Relaxed structures from a DFT study of the reaction N-SiH2(NEt2)* + H → N-SiH(NEt2)* + H2 (hydrogen abstraction by a radical; following N-H* + SiH2(NEt2)2 → N-SiH2(NEt2)* + HNEt2; the grafted Si is bonded to one NH of the surface) on β-Si3N4(0001) with 6.0 NH2 and 6.0 NH per nm²

They can include metastable forms, forms that only their symmetry keeps from distorting, and reference structures, such as a clean host or a free molecule. Many lattices were held, and may come from another functional. Learned potentials proposed many of the starting structures, and made any amorphous part.

A slab (4 C, 56 H, 70 N and 46 Si atoms), relaxed in r2SCAN+rVV10 with the first 60 atoms held:
176
Lattice="13.1581 0 0 -6.5791 11.3953 0 0 0 25" pbc="T T F"
H 10.907 0.976 6
H 6.859 1.361 6
H 1.971 1.461 6
H 4.328 4.775 6
H 0.28 5.159 6
H 8.55 5.26 6
H -2.251 8.573 6
H 6.859 8.958 6
H 1.971 9.058 6
H 4.546 1.866 6.36
H -0.657 2.727 6.36
H 9.269 3.005 6.359
H -2.033 5.664 6.36
H 5.922 6.525 6.36
H 2.689 6.803 6.359
H 4.546 9.463 6.36
H -0.657 10.323 6.36
H -3.89 10.602 6.359
N 8.772 0 7.197
Si 10.487 0.212 7.197
Si 7.731 1.379 7.197
Si 1.52 2.207 7.197
N -0.203 2.392 7.197
N 4.609 2.426 7.197
N 8.752 2.779 7.197
N 2.193 3.798 7.197
Si 3.908 4.011 7.197
Si 1.152 5.177 7.197
Si 8.099 6.006 7.197
N -1.97 6.225 7.197
N 6.376 6.191 7.197
N 2.173 6.577 7.197
N -4.386 7.597 7.197
Si -2.672 7.809 7.197
Si 7.731 8.975 7.197
Si 1.52 9.804 7.197
N -0.203 9.989 7.197
N 4.609 10.023 7.197
N -4.406 10.375 7.197
N 4.386 0 8.649
N 10.985 1.02 8.649
N 1.97 1.372 8.649
N 6.783 1.406 8.649
Si 5.059 1.591 8.649
Si -1.152 2.42 8.649
Si 9.251 3.586 8.649
N -2.193 3.799 8.649
N 4.406 4.818 8.649
N 0.203 5.205 8.649
N 8.549 5.171 8.649
Si -1.52 5.389 8.649
Si 5.427 6.218 8.649
Si 2.672 7.384 8.649
N 4.386 7.597 8.649
N -2.173 8.617 8.649
N 1.97 8.969 8.649
N 6.782 9.003 8.649
Si 5.059 9.188 8.649
Si -1.152 10.017 8.649
Si -3.908 11.183 8.649
Si 10.492 0.201 10.101
Si 7.739 1.389 10.102
Si 1.506 2.208 10.101
N -0.218 2.392 10.093
N 4.619 2.414 10.095
N 8.76 2.791 10.093
N 2.193 3.799 10.132
Si 3.914 3.999 10.102
Si 1.159 5.19 10.102
Si 8.085 6.006 10.102
N -1.962 6.211 10.094
N 6.36 6.19 10.094
N 2.182 6.592 10.095
N -4.386 7.596 10.132
Si -2.665 7.797 10.101
Si 7.739 8.987 10.101
Si 1.505 9.802 10.104
N -0.22 9.987 10.093
N 4.617 10.01 10.094
N -4.399 10.39 10.094
N 2.193 11.393 10.132
N 4.384 0.003 11.643
N 10.991 1.003 11.553
N 1.951 1.377 11.556
N 6.798 1.418 11.555
Si 5.079 1.588 11.556
Si -1.162 2.408 11.555
Si 9.245 3.6 11.555
N -2.193 3.797 11.644
N 4.41 4.802 11.555
N 0.216 5.222 11.557
N 8.53 5.174 11.555
Si -1.506 5.383 11.554
Si 5.417 6.206 11.555
Si 2.669 7.402 11.556
N 4.387 7.599 11.649
N -2.17 8.6 11.555
N 1.945 8.971 11.564
N 6.796 9.016 11.555
Si 5.078 9.185 11.553
Si -1.168 10.008 11.551
Si -3.913 11.2 11.555
N -0.155 2.425 12.935
N 4.573 2.455 12.939
N 8.751 2.726 12.937
N -2.023 6.246 12.934
N 6.421 6.219 12.937
N 2.189 6.515 12.941
N -0.165 10.031 12.931
N 4.568 10.058 12.932
N -4.404 10.321 12.937
Si 10.477 0.235 13.019
Si 7.722 1.365 13.023
Si 1.539 2.209 13.019
Si 3.902 4.022 13.018
Si 1.146 5.158 13.018
Si 8.115 6.005 13.019
Si -2.685 7.82 13.015
Si 7.724 8.96 13.019
Si 1.526 9.818 13.024
N 8.775 -0.001 13.18
N 2.197 3.798 13.182
N 8.769 7.595 13.183
H 4.174 1.822 13.633
H 9.508 2.678 13.622
H -0.496 3.102 13.618
H -2.445 5.613 13.615
H 2.975 6.415 13.59
H 6.082 6.899 13.618
H 4.227 9.419 13.644
H -3.647 10.278 13.622
H -0.506 10.719 13.604
H 1.797 7.937 14.318
N 10.911 1.151 14.417
N 6.741 1.274 14.434
N 2.1 1.376 14.425
N 4.334 4.938 14.419
N 0.143 5.1 14.423
N 8.676 5.173 14.425
N -2.227 8.715 14.421
N 1.953 8.938 14.448
N 6.72 8.893 14.427
H 11.893 1.356 14.545
H -0.533 5.844 14.538
H -1.235 8.893 14.522
H 1.786 0.424 14.557
H 6.103 2.028 14.643
H 8.37 4.218 14.558
H 5.314 5.145 14.558
H 6.088 9.665 14.59
H 10.494 0.799 15.27
H 7.232 0.932 15.253
H 2.031 1.911 15.281
H 3.89 4.638 15.277
H 0.641 4.916 15.284
H 8.615 5.706 15.283
H -2.621 8.361 15.284
H 7.215 8.645 15.274
H -0.348 10.218 15.82
Si 2.505 9.397 15.991
H 3.835 10.069 15.989
H 2.673 8.117 16.747
C 0.034 10.314 16.84
N 1.478 10.545 16.778
H 8.865 1.798 16.891
H -0.017 8.173 17.192
H -0.446 11.213 17.246
H 7.301 1.643 17.7
H -1.467 9.031 17.735
C -0.377 9.095 17.659
C 8.365 1.406 17.783
C 2.014 11.299 17.911
H 3.091 11.107 17.982
H 8.755 1.935 18.658
H 0.029 9.137 18.673
H 1.581 10.937 18.856

A slab (4 C, 56 H, 70 N and 46 Si atoms), relaxed in r2SCAN+rVV10 with the first 60 atoms held:
176
Lattice="13.1581 0 0 -6.5791 11.3953 0 0 0 25" pbc="T T F"
H 10.907 0.976 6
H 6.859 1.361 6
H 1.971 1.461 6
H 4.328 4.775 6
H 0.28 5.159 6
H 8.55 5.26 6
H -2.251 8.573 6
H 6.859 8.958 6
H 1.971 9.058 6
H 4.546 1.866 6.36
H -0.657 2.727 6.36
H 9.269 3.005 6.359
H -2.033 5.664 6.36
H 5.922 6.525 6.36
H 2.689 6.803 6.359
H 4.546 9.463 6.36
H -0.657 10.323 6.36
H -3.89 10.602 6.359
N 8.772 0 7.197
Si 10.487 0.212 7.197
Si 7.731 1.379 7.197
Si 1.52 2.207 7.197
N -0.203 2.392 7.197
N 4.609 2.426 7.197
N 8.752 2.779 7.197
N 2.193 3.798 7.197
Si 3.908 4.011 7.197
Si 1.152 5.177 7.197
Si 8.099 6.006 7.197
N -1.97 6.225 7.197
N 6.376 6.191 7.197
N 2.173 6.577 7.197
N -4.386 7.597 7.197
Si -2.672 7.809 7.197
Si 7.731 8.975 7.197
Si 1.52 9.804 7.197
N -0.203 9.989 7.197
N 4.609 10.023 7.197
N -4.406 10.375 7.197
N 4.386 0 8.649
N 10.985 1.02 8.649
N 1.97 1.372 8.649
N 6.783 1.406 8.649
Si 5.059 1.591 8.649
Si -1.152 2.42 8.649
Si 9.251 3.586 8.649
N -2.193 3.799 8.649
N 4.406 4.818 8.649
N 0.203 5.205 8.649
N 8.549 5.171 8.649
Si -1.52 5.389 8.649
Si 5.427 6.218 8.649
Si 2.672 7.384 8.649
N 4.386 7.597 8.649
N -2.173 8.617 8.649
N 1.97 8.969 8.649
N 6.782 9.003 8.649
Si 5.059 9.188 8.649
Si -1.152 10.017 8.649
Si -3.908 11.183 8.649
Si 10.492 0.201 10.101
Si 7.738 1.39 10.101
Si 1.505 2.207 10.102
N -0.22 2.391 10.095
N 4.615 2.414 10.092
N 8.761 2.791 10.093
N 2.192 3.798 10.132
Si 3.913 3.998 10.1
Si 1.158 5.189 10.102
Si 8.087 6.007 10.102
N -1.961 6.212 10.094
N 6.361 6.19 10.093
N 2.183 6.589 10.094
N -4.386 7.598 10.132
Si -2.664 7.798 10.102
Si 7.739 8.988 10.1
Si 1.505 9.803 10.103
N -0.219 9.987 10.094
N 4.617 10.01 10.095
N -4.4 10.39 10.094
N 2.192 11.393 10.132
N 4.384 0.001 11.642
N 10.989 1.002 11.555
N 1.948 1.376 11.557
N 6.793 1.424 11.552
Si 5.075 1.587 11.552
Si -1.164 2.407 11.556
Si 9.247 3.601 11.555
N -2.192 3.799 11.645
N 4.411 4.801 11.554
N 0.217 5.225 11.558
N 8.533 5.175 11.554
Si -1.505 5.386 11.556
Si 5.42 6.205 11.555
Si 2.673 7.397 11.553
N 4.39 7.597 11.648
N -2.167 8.599 11.556
N 1.949 8.967 11.56
N 6.795 9.018 11.554
Si 5.075 9.185 11.556
Si -1.165 10.007 11.554
Si -3.914 11.2 11.556
N -0.16 2.423 12.939
N 4.559 2.45 12.932
N 8.753 2.727 12.935
N -2.017 6.25 12.937
N 6.425 6.219 12.936
N 2.199 6.514 12.944
N -0.162 10.028 12.936
N 4.552 10.052 12.936
N -4.402 10.32 12.937
Si 10.468 0.234 13.02
Si 7.718 1.371 13.019
Si 1.534 2.209 13.021
Si 3.897 4.019 13.014
Si 1.145 5.16 13.02
Si 8.12 6.005 13.019
Si -2.678 7.823 13.02
Si 7.728 8.957 13.012
Si 1.532 9.817 13.014
N 8.762 0.005 13.175
N 2.193 3.798 13.181
N -4.384 7.595 13.182
H 4.148 1.816 13.619
H 9.508 2.673 13.622
H -0.501 3.101 13.623
H -2.435 5.616 13.621
H 2.993 6.395 13.579
H 6.088 6.902 13.617
H 4.164 9.421 13.636
H -3.64 10.268 13.616
H -0.499 10.718 13.609
H 1.912 7.94 14.282
N 10.89 1.132 14.428
N 6.712 1.308 14.415
N 2.098 1.376 14.425
N 4.339 4.929 14.416
N 0.144 5.104 14.426
N 8.679 5.171 14.423
N -2.239 8.729 14.423
N 2.014 8.947 14.436
N 6.717 8.891 14.415
H 5.32 5.137 14.544
H -0.522 5.856 14.545
H -1.262 8.958 14.548
H 6.079 9.667 14.537
H 1.794 0.42 14.553
H 11.867 1.355 14.56
H 6.052 2.056 14.573
H 8.374 4.215 14.552
H 10.476 0.732 15.265
H 7.157 0.995 15.267
H 2.029 1.906 15.284
H 3.908 4.614 15.276
H 0.65 4.926 15.285
H 8.624 5.699 15.284
H -2.656 8.404 15.286
H 7.226 8.705 15.271
Si 1.707 9.45 16.039
H 4.397 8.966 16.074
H 0.535 10.36 16.15
H 5.666 11.111 16.374
H 1.407 8.208 16.82
N 3.004 10.336 16.786
H 8.935 1.643 16.877
C 4.244 9.577 16.971
C 5.481 10.431 17.21
H 6.357 9.787 17.33
H 10.553 1.441 17.547
C 9.493 1.256 17.736
H 4.14 8.87 17.815
C 2.629 11.167 17.938
H 5.388 11.027 18.122
H 1.558 11.047 18.15
H 9.197 1.83 18.62
H 3.149 10.802 18.835

A slab (4 C, 56 H, 70 N and 46 Si atoms), relaxed in r2SCAN+rVV10 with the first 60 atoms held:
176
Lattice="13.1581 0 0 -6.5791 11.3953 0 0 0 25" pbc="T T F"
H 10.907 0.976 6
H 6.859 1.361 6
H 1.971 1.461 6
H 4.328 4.775 6
H 0.28 5.159 6
H 8.55 5.26 6
H -2.251 8.573 6
H 6.859 8.958 6
H 1.971 9.058 6
H 4.546 1.866 6.36
H -0.657 2.727 6.36
H 9.268 3.005 6.359
H -2.033 5.664 6.36
H 5.922 6.525 6.36
H 2.69 6.803 6.359
H 4.546 9.463 6.36
H -0.657 10.323 6.36
H -3.89 10.602 6.359
N 8.772 0 7.197
Si 10.487 0.212 7.197
Si 7.731 1.378 7.197
Si 1.52 2.207 7.197
N -0.203 2.392 7.197
N 4.609 2.426 7.197
N 8.752 2.779 7.197
N 2.193 3.798 7.197
Si 3.908 4.011 7.197
Si 1.152 5.177 7.197
Si 8.099 6.006 7.197
N -1.97 6.225 7.197
N 6.376 6.19 7.197
N 2.173 6.577 7.197
N -4.386 7.597 7.197
Si -2.672 7.809 7.197
Si 7.731 8.975 7.197
Si 1.52 9.804 7.197
N -0.203 9.989 7.197
N 4.609 10.023 7.197
N -4.406 10.375 7.197
N 4.386 0 8.649
N 10.985 1.02 8.649
N 1.97 1.372 8.649
N 6.782 1.406 8.649
Si 5.059 1.591 8.649
Si -1.152 2.42 8.649
Si 9.251 3.586 8.649
N -2.193 3.798 8.649
N 4.406 4.818 8.649
N 0.203 5.205 8.649
N 8.549 5.171 8.649
Si -1.52 5.39 8.649
Si 5.427 6.218 8.649
Si 2.672 7.384 8.649
N 4.386 7.597 8.649
N -2.173 8.617 8.649
N 1.97 8.969 8.649
N 6.782 9.003 8.649
Si 5.059 9.188 8.649
Si -1.152 10.017 8.649
Si -3.908 11.183 8.649
Si 10.492 0.2 10.102
Si 7.738 1.39 10.102
Si 1.505 2.208 10.102
N -0.219 2.391 10.095
N 4.618 2.415 10.094
N 8.76 2.792 10.094
N 2.193 3.799 10.132
Si 3.914 3.999 10.102
Si 1.159 5.189 10.102
Si 8.086 6.006 10.102
N -1.962 6.211 10.094
N 6.36 6.189 10.095
N 2.182 6.591 10.096
N -4.386 7.597 10.13
Si -2.664 7.797 10.102
Si 7.739 8.987 10.1
Si 1.506 9.803 10.103
N -0.218 9.989 10.092
N 4.616 10.008 10.097
N -4.4 10.39 10.093
N 2.193 11.394 10.131
Si -1.165 10.009 11.55
N 4.385 0.003 11.639
N 10.992 1 11.556
N 1.949 1.376 11.556
N 6.796 1.422 11.555
Si 5.078 1.588 11.555
Si -1.163 2.407 11.556
Si 9.246 3.6 11.556
N -2.193 3.797 11.646
N 4.41 4.801 11.557
N 0.215 5.219 11.555
N 8.532 5.174 11.555
Si -1.505 5.383 11.555
Si 5.418 6.205 11.557
Si 2.668 7.4 11.557
N -2.166 8.601 11.553
N 1.95 8.971 11.561
N 6.796 9.016 11.553
Si 5.076 9.182 11.557
Si -3.911 11.201 11.552
N 4.387 7.595 11.654
N -0.16 2.42 12.938
N 4.563 2.45 12.937
N 8.754 2.725 12.938
N -2.014 6.25 12.936
N 6.424 6.219 12.939
N 2.179 6.517 12.943
N -0.161 10.028 12.926
N 4.566 10.05 12.939
N -4.396 10.321 12.933
Si 10.479 0.229 13.022
Si 7.723 1.364 13.021
Si 1.534 2.206 13.02
Si 3.896 4.02 13.016
Si 1.141 5.155 13.018
Si 8.121 6.008 13.019
Si -2.675 7.824 13.017
Si 7.732 8.961 13.01
Si 1.53 9.817 13.019
N 8.775 0.001 13.174
N 2.192 3.796 13.182
N -4.38 7.597 13.177
H 4.149 1.816 13.622
H 9.511 2.676 13.622
H -0.5 3.099 13.621
H -2.436 5.618 13.619
H 2.957 6.429 13.599
H 6.093 6.907 13.618
H -3.634 10.269 13.612
H -0.506 10.696 13.617
H 4.218 9.424 13.663
N 10.909 1.13 14.43
N 6.724 1.287 14.424
N 2.095 1.37 14.425
N 4.334 4.93 14.423
N 0.139 5.086 14.423
N 8.683 5.176 14.424
H 1.723 7.966 14.357
N -2.232 8.725 14.423
N 6.74 8.89 14.419
H 1.796 0.411 14.54
H 5.317 5.134 14.548
N 1.962 8.954 14.451
H 11.89 1.336 14.566
H 6.061 2.033 14.579
H 8.376 4.222 14.558
H -0.529 5.834 14.558
H -1.25 8.924 14.561
H 6.064 9.628 14.571
H 10.481 0.783 15.28
H 7.203 1.017 15.273
H 2.01 1.891 15.288
H 3.916 4.587 15.28
H 0.634 4.874 15.28
H 8.628 5.71 15.282
H -2.664 8.402 15.28
H 7.26 8.701 15.266
H 3.958 7.449 15.62
Si 2.206 9.528 16.039
H 1.977 10.99 16.156
H 5.429 7.934 16.401
C 4.342 7.918 16.534
H 6.042 10.934 16.514
N 3.831 9.289 16.58
H 1.223 8.835 16.929
H 6.468 9.546 17.53
C 5.853 10.449 17.476
H 4.364 6.038 17.598
C 4.371 10.134 17.641
H 3.808 11.075 17.635
C 3.987 7.055 17.741
H 2.904 7.002 17.888
H 6.187 11.119 18.273
H 4.206 9.694 18.638
H 4.433 7.441 18.661

A slab (4 C, 56 H, 70 N and 46 Si atoms), relaxed in r2SCAN+rVV10 with the first 60 atoms held:
176
Lattice="13.1581 0 0 -6.5791 11.3953 0 0 0 25" pbc="T T F"
H 10.907 0.976 6
H 6.859 1.361 6
H 1.971 1.461 6
H 4.328 4.775 6
H 0.28 5.159 6
H 8.55 5.26 6
H -2.251 8.573 6
H 6.859 8.958 6
H 1.971 9.058 6
H 4.546 1.866 6.36
H -0.657 2.727 6.36
H 9.269 3.005 6.359
H -2.033 5.664 6.36
H 5.922 6.525 6.36
H 2.689 6.803 6.359
H 4.546 9.463 6.36
H -0.657 10.323 6.36
H -3.89 10.602 6.359
N 8.772 0 7.197
Si 10.487 0.212 7.197
Si 7.731 1.379 7.197
Si 1.52 2.207 7.197
N -0.203 2.392 7.197
N 4.609 2.426 7.197
N 8.752 2.779 7.197
N 2.193 3.798 7.197
Si 3.908 4.011 7.197
Si 1.152 5.177 7.197
Si 8.099 6.006 7.197
N -1.97 6.225 7.197
N 6.376 6.191 7.197
N 2.173 6.577 7.197
N -4.386 7.597 7.197
Si -2.672 7.809 7.197
Si 7.731 8.975 7.197
Si 1.52 9.804 7.197
N -0.203 9.989 7.197
N 4.609 10.023 7.197
N -4.406 10.375 7.197
N 4.386 0 8.649
N 10.985 1.02 8.649
N 1.97 1.372 8.649
N 6.783 1.406 8.649
Si 5.059 1.591 8.649
Si -1.152 2.42 8.649
Si 9.251 3.586 8.649
N -2.193 3.799 8.649
N 4.406 4.818 8.649
N 0.203 5.205 8.649
N 8.549 5.171 8.649
Si -1.52 5.389 8.649
Si 5.427 6.218 8.649
Si 2.672 7.384 8.649
N 4.386 7.597 8.649
N -2.173 8.617 8.649
N 1.97 8.969 8.649
N 6.782 9.003 8.649
Si 5.059 9.188 8.649
Si -1.152 10.017 8.649
Si -3.908 11.183 8.649
Si 10.492 0.201 10.101
Si 7.739 1.389 10.102
Si 1.506 2.208 10.101
N -0.218 2.392 10.093
N 4.618 2.413 10.095
N 8.761 2.791 10.093
N 2.193 3.799 10.132
Si 3.914 3.998 10.101
Si 1.159 5.19 10.102
Si 8.085 6.006 10.102
N -1.961 6.211 10.093
N 6.36 6.191 10.094
N 2.182 6.592 10.095
N -4.386 7.596 10.131
Si -2.665 7.797 10.101
Si 7.74 8.987 10.101
Si 1.505 9.803 10.104
N -0.219 9.987 10.093
N 4.617 10.01 10.094
N -4.399 10.389 10.094
N 2.193 11.393 10.133
N 4.384 0.003 11.643
N 10.991 1.002 11.553
N 1.951 1.377 11.555
N 6.798 1.418 11.555
Si 5.08 1.588 11.556
Si -1.162 2.408 11.554
Si 9.246 3.6 11.555
N -2.193 3.797 11.644
N 4.41 4.802 11.555
N 0.216 5.222 11.556
N 8.53 5.174 11.555
Si -1.506 5.384 11.554
Si 5.416 6.206 11.555
Si 2.669 7.401 11.556
N 4.387 7.599 11.649
N -2.169 8.599 11.555
N 1.945 8.971 11.564
N 6.797 9.016 11.555
Si 5.078 9.185 11.552
Si -1.167 10.008 11.551
Si -3.912 11.2 11.555
N -0.155 2.426 12.934
N 4.572 2.454 12.939
N 8.753 2.725 12.936
N -2.023 6.246 12.934
N 6.421 6.219 12.936
N 2.189 6.515 12.941
N -0.165 10.031 12.931
N 4.567 10.057 12.931
N -4.402 10.321 12.938
Si 10.477 0.234 13.019
Si 7.723 1.365 13.022
Si 1.539 2.209 13.018
Si 3.902 4.021 13.018
Si 1.146 5.158 13.017
Si 8.115 6.005 13.019
Si -2.685 7.82 13.015
Si 7.724 8.961 13.019
Si 1.526 9.818 13.024
N 8.776 -0.001 13.18
N 2.196 3.798 13.182
N 8.769 7.596 13.183
H 4.172 1.821 13.632
H 9.509 2.677 13.621
H -0.495 3.104 13.617
H -2.445 5.613 13.615
H 2.975 6.416 13.59
H 6.081 6.899 13.617
H 4.228 9.418 13.644
H -3.644 10.276 13.621
H -0.505 10.722 13.603
H 1.794 7.937 14.32
N 10.913 1.149 14.417
N 6.74 1.276 14.432
N 2.098 1.375 14.425
N 4.336 4.936 14.419
N 0.143 5.099 14.422
N 8.675 5.172 14.425
N -2.227 8.714 14.421
N 1.952 8.938 14.448
N 6.72 8.894 14.427
H 11.896 1.355 14.541
H -0.532 5.843 14.54
H -1.235 8.892 14.523
H 1.787 0.421 14.551
H 6.102 2.031 14.636
H 8.369 4.217 14.557
H 5.316 5.143 14.558
H 6.088 9.666 14.59
H 10.5 0.796 15.271
H 7.233 0.941 15.252
H 2.022 1.907 15.282
H 3.894 4.632 15.277
H 0.641 4.914 15.284
H 8.612 5.704 15.284
H -2.622 8.359 15.283
H 7.215 8.646 15.274
H -0.343 10.228 15.807
Si 2.504 9.399 15.99
H 3.838 10.063 15.989
H 8.908 1.799 16.847
H 2.662 8.122 16.752
C 0.035 10.331 16.827
N 1.48 10.556 16.77
H -0.015 8.193 17.204
H -0.443 11.236 17.224
H 7.335 1.683 17.645
C 8.395 1.43 17.74
H -1.475 9.055 17.717
C -0.384 9.12 17.654
C 2.019 11.321 17.894
H 3.093 11.115 17.979
H 8.786 1.966 18.61
H 0.008 9.176 18.674
H 1.572 10.982 18.841

A slab (4 C, 57 H, 70 N and 46 Si atoms, net moment 1 μB), relaxed in r2SCAN+rVV10 with the first 60 atoms held:
177
Lattice="13.1581 0 0 -6.5791 11.3953 0 0 0 25" pbc="T T F"
H 10.907 0.976 6
H 6.859 1.361 6
H 1.971 1.461 6
H 4.328 4.775 6
H 0.28 5.159 6
H 8.55 5.26 6
H -2.251 8.573 6
H 6.859 8.958 6
H 1.971 9.058 6
H 4.546 1.866 6.36
H -0.657 2.727 6.36
H 9.268 3.005 6.359
H -2.033 5.664 6.36
H 5.922 6.525 6.36
H 2.69 6.803 6.359
H 4.546 9.463 6.36
H -0.657 10.323 6.36
H -3.89 10.602 6.359
N 8.772 0 7.197
Si 10.487 0.212 7.197
Si 7.731 1.378 7.197
Si 1.52 2.207 7.197
N -0.203 2.392 7.197
N 4.609 2.426 7.197
N 8.752 2.779 7.197
N 2.193 3.798 7.197
Si 3.908 4.011 7.197
Si 1.152 5.177 7.197
Si 8.099 6.006 7.197
N -1.97 6.225 7.197
N 6.376 6.19 7.197
N 2.173 6.577 7.197
N -4.386 7.597 7.197
Si -2.672 7.809 7.197
Si 7.731 8.975 7.197
Si 1.52 9.804 7.197
N -0.203 9.989 7.197
N 4.609 10.023 7.197
N -4.406 10.375 7.197
N 4.386 0 8.649
N 10.985 1.02 8.649
N 1.97 1.372 8.649
N 6.782 1.406 8.649
Si 5.059 1.591 8.649
Si -1.152 2.42 8.649
Si 9.251 3.586 8.649
N -2.193 3.798 8.649
N 4.406 4.818 8.649
N 0.203 5.205 8.649
N 8.549 5.171 8.649
Si -1.52 5.39 8.649
Si 5.427 6.218 8.649
Si 2.672 7.384 8.649
N 4.386 7.597 8.649
N -2.173 8.617 8.649
N 1.97 8.969 8.649
N 6.782 9.003 8.649
Si 5.059 9.188 8.649
Si -1.152 10.017 8.649
Si -3.908 11.183 8.649
Si 10.492 0.201 10.101
Si 7.738 1.389 10.102
Si 1.506 2.208 10.102
N -0.219 2.391 10.094
N 4.618 2.414 10.095
N 8.76 2.791 10.094
N 2.192 3.799 10.132
Si 3.914 3.998 10.102
Si 1.159 5.19 10.102
Si 8.085 6.006 10.102
N -1.962 6.211 10.094
N 6.36 6.19 10.094
N 2.182 6.591 10.095
N -4.386 7.597 10.132
Si -2.665 7.797 10.101
Si 7.739 8.987 10.101
Si 1.505 9.802 10.104
N -0.22 9.988 10.094
N 4.617 10.01 10.094
N -4.4 10.39 10.095
N 2.193 11.393 10.133
N 4.384 0.003 11.644
N 10.991 1.002 11.554
N 1.951 1.377 11.556
N 6.797 1.419 11.555
Si 5.078 1.588 11.556
Si -1.162 2.408 11.555
Si 9.245 3.6 11.555
N -2.193 3.797 11.644
N 4.411 4.801 11.555
N 0.215 5.222 11.557
N 8.53 5.173 11.555
Si -1.506 5.383 11.554
Si 5.417 6.205 11.555
Si 2.669 7.401 11.555
N 4.388 7.598 11.648
N -2.169 8.6 11.555
N 1.944 8.97 11.564
N 6.796 9.017 11.556
Si 5.078 9.185 11.553
Si -1.168 10.008 11.552
Si -3.913 11.2 11.556
N -0.155 2.427 12.935
N 4.571 2.454 12.939
N 8.753 2.725 12.937
N -2.025 6.246 12.933
N 6.421 6.219 12.937
N 2.192 6.513 12.94
N -0.165 10.032 12.931
N 4.565 10.055 12.932
N -4.403 10.321 12.938
Si 10.477 0.234 13.02
Si 7.722 1.365 13.022
Si 1.539 2.21 13.02
Si 3.902 4.022 13.019
Si 1.145 5.157 13.018
Si 8.115 6.005 13.019
Si -2.686 7.82 13.014
Si 7.723 8.961 13.02
Si 1.525 9.818 13.024
N 8.774 -0.001 13.183
N 2.197 3.799 13.183
N 8.768 7.596 13.183
H 4.17 1.821 13.632
H 9.51 2.675 13.622
H -0.494 3.107 13.618
H -2.447 5.613 13.615
H 2.981 6.409 13.585
H 6.081 6.898 13.618
H 4.217 9.415 13.641
H -3.647 10.279 13.623
H -0.506 10.721 13.604
H 1.813 7.925 14.285
N 10.916 1.149 14.417
N 6.736 1.28 14.431
N 2.1 1.377 14.426
N 4.335 4.938 14.418
N 0.141 5.103 14.422
N 8.676 5.173 14.425
N -2.225 8.712 14.421
N 1.959 8.925 14.442
N 6.719 8.892 14.427
H 11.899 1.361 14.53
H -0.537 5.846 14.529
H -1.232 8.881 14.522
H 1.784 0.425 14.56
H 6.095 2.036 14.626
H 8.371 4.217 14.557
H 5.314 5.146 14.563
H 6.081 9.66 14.589
H 10.524 0.771 15.272
H 7.231 0.964 15.257
H 2.031 1.914 15.281
H 3.878 4.659 15.276
H 0.644 4.938 15.284
H 8.615 5.705 15.283
H -2.62 8.354 15.282
H 7.21 8.644 15.276
H -0.349 10.212 15.791
Si 2.509 9.359 15.998
H 3.824 10.082 15.996
C 0.01 10.276 16.821
N 1.458 10.482 16.801
H 8.936 1.697 16.875
H 2.354 6.087 17.005
H -0.061 8.133 17.119
H -0.461 11.173 17.243
H 2.186 5.421 17.302
H 7.343 1.625 17.639
H -1.524 8.987 17.649
C -0.432 9.043 17.601
C 8.394 1.349 17.76
C 1.981 11.239 17.936
H 3.046 11.006 18.053
H 8.779 1.886 18.632
H -0.048 9.06 18.625
H 1.494 10.916 18.868
